Relaxed point defects in Y4BiS2 (Cmcm)

Each is one defect in a periodic cell, named by the atoms that it adds and removes. Nearby atoms may have rearranged, and its site needn't be the most stable one. Unless it was free, the lattice is the bulk crystal's, which may come from another functional.

One S vacancy (Bi10S19Y40), relaxed in r2SCAN+rVV10:
69
Lattice="-10.1814 -6.4458 0 0 -12.8915 0 0 -25.783 13.3226" pbc="T T T"
Y -8.138 -12.91 0.043
Y -4.07 -12.882 0.001
Y 0 -12.842 0.034
Y -2.044 -6.464 0.043
Y -6.111 -6.436 0.001
S -6.057 -14.592 0.777
S -2.027 -14.59 0.786
S -8.155 -8.144 0.786
S -4.124 -8.146 0.777
Y -8.084 -16.296 1.498
Y -4.054 -16.298 1.52
Y -6.127 -9.852 1.52
Y -2.097 -9.85 1.498
Y 0 -3.416 1.524
Y 0 -7.435 3.188
Bi -8.165 -24.388 3.339
Y -8.177 -20.22 3.335
Y -4.064 -20.238 3.315
Bi -6.1 -17.934 3.321
Bi -2.017 -17.942 3.339
Y -6.117 -13.792 3.315
Y -2.005 -13.774 3.335
Bi -4.082 -11.488 3.321
Bi 0 -11.407 3.274
Y -6.121 -22.728 5.133
Y -2.046 -22.739 5.129
Y -8.136 -16.293 5.129
Y -4.06 -16.283 5.133
Y 0 -16.274 5.14
S 0 -21.04 5.813
S -6.107 -27.485 5.861
S -8.145 -21.031 5.878
S -4.075 -21.039 5.861
S -2.036 -14.585 5.878
Y -8.151 -25.789 6.635
Y -2.03 -19.343 6.635
Y -4.071 -25.781 6.657
Y 0 -25.794 6.707
Y -6.111 -19.335 6.657
S -8.143 -30.516 7.441
S -6.114 -24.086 7.438
S -2.038 -24.07 7.441
S -4.067 -17.64 7.438
S 0 -17.65 7.441
Y -6.102 -28.83 8.171
Y -2.03 -28.844 8.177
Y -8.152 -22.398 8.177
Y -4.08 -22.384 8.171
Y 0 -22.367 8.165
Bi -6.122 -33.651 9.999
Y 0 -31.351 9.996
Y -8.156 -31.31 9.988
Y -4.073 -31.336 9.986
Bi -8.146 -27.215 9.98
Bi -4.06 -27.205 9.999
Bi 0 -27.198 9.98
Y -6.109 -24.89 9.986
Y -2.025 -24.864 9.988
Bi -2.036 -20.769 9.98
Y -8.172 -35.301 11.808
Y -4.071 -35.28 11.806
Y -2.009 -28.855 11.808
Y -6.11 -28.835 11.806
Y 0 -35.19 11.936
S -6.125 -36.987 12.536
S -2.038 -36.979 12.523
S -8.144 -30.533 12.523
S -4.057 -30.541 12.536
S 0 -30.578 12.558
